Relaxed point defects in Ho2ScSiSe2 (Immm)

Each is one defect in a periodic cell, named by the atoms that it adds and removes. Nearby atoms may have rearranged, and its site needn't be the most stable one. Unless it was free, the lattice is the bulk crystal's, which may come from another functional.

One Sc vacancy (Ho16Sc7Se16Si8), relaxed in r2SCAN:
47
Lattice="-8.0509 5.625 0 16.1018 0 0 0 0 -12.093" pbc="T T T"
Ho -1.992 2.802 -10.173
Ho 1.992 2.802 -10.173
Ho 6.059 2.823 -10.173
Ho 10.043 2.823 -10.173
Se 2.063 0 -10.089
Se 6.019 0 -10.113
Se 10.083 0 -10.113
Se 14.039 0 -10.089
Ho 0 0 -8.021
Ho 4.022 0 -7.962
Ho 8.051 0 -7.984
Ho 12.08 0 -7.962
Se -4.025 2.812 -8.019
Se 0 2.812 -8.02
Se 4.025 2.812 -8.019
Se 8.051 2.813 -8.02
Si 1.991 0 -6.046
Si 6.052 0 -6.046
Si 10.05 0 -6.046
Si 14.111 0 -6.046
Sc -2.014 2.812 -6.046
Sc 2.014 2.812 -6.046
Sc 6.037 2.813 -6.046
Sc 10.065 2.813 -6.046
Ho 0 0 -4.072
Ho 4.022 0 -4.131
Ho 8.051 0 -4.109
Ho 12.08 0 -4.131
Se -4.025 2.812 -4.074
Se 0 2.812 -4.073
Se 4.025 2.812 -4.074
Se 8.051 2.813 -4.073
Se 2.063 0 -2.004
Se 6.019 0 -1.98
Se 10.083 0 -1.98
Se 14.039 0 -2.004
Ho -1.992 2.802 -1.92
Ho 1.992 2.802 -1.92
Ho 6.059 2.823 -1.92
Ho 10.043 2.823 -1.92
Sc 3.973 0 0
Sc 8.051 0 0
Sc 12.129 0 0
Si 8.051 2.697 0
Si -4.025 2.812 0
Si 4.025 2.812 0
Si 0 2.928 0

One Se vacancy (Ho16Sc8Se15Si8), relaxed in r2SCAN:
47
Lattice="-8.0509 5.625 0 16.1018 0 0 0 0 -12.093" pbc="T T T"
Sc 8.05 0 -12.081
Sc 12.077 0 -12.081
Si -4.032 2.829 -12.077
Si 0.007 2.796 -12.077
Si 4.019 2.796 -12.077
Si 8.057 2.829 -12.077
Ho -2.013 2.812 -10.161
Ho 6.038 2.812 -10.161
Se 6.047 0 -10.122
Se 10.064 0 -10.122
Se 14.08 0 -10.122
Ho 2.013 2.779 -10.144
Ho 10.064 2.846 -10.144
Ho 4.041 0 -7.998
Ho 8.062 0 -7.985
Ho 12.065 0 -7.985
Ho 16.086 0 -7.998
Se -4.025 2.817 -8.018
Se 0 2.808 -8.018
Se 4.026 2.808 -8.018
Se 8.051 2.817 -8.018
Si 2.013 0 -6.072
Si 6.027 0 -6.068
Si 14.1 0 -6.068
Sc -2.013 2.812 -6.053
Sc 2.013 2.803 -6.057
Sc 6.038 2.812 -6.053
Sc 10.064 2.822 -6.057
Si 10.064 0 -6.046
Ho 0.003 0 -4.128
Ho 4.022 0 -4.128
Ho 8.043 0 -4.13
Ho 12.084 0 -4.13
Se -4.025 2.812 -4.072
Se 0 2.813 -4.072
Se 4.026 2.813 -4.072
Se 8.051 2.812 -4.072
Se 2.013 0 -1.971
Se 6.033 0 -1.969
Se 10.064 0 -1.977
Se 14.094 0 -1.969
Ho -2.013 2.812 -1.912
Ho 2.013 2.809 -1.906
Ho 6.038 2.812 -1.912
Ho 10.064 2.816 -1.906
Sc 4.06 0 -0.025
Sc 16.068 0 -0.025
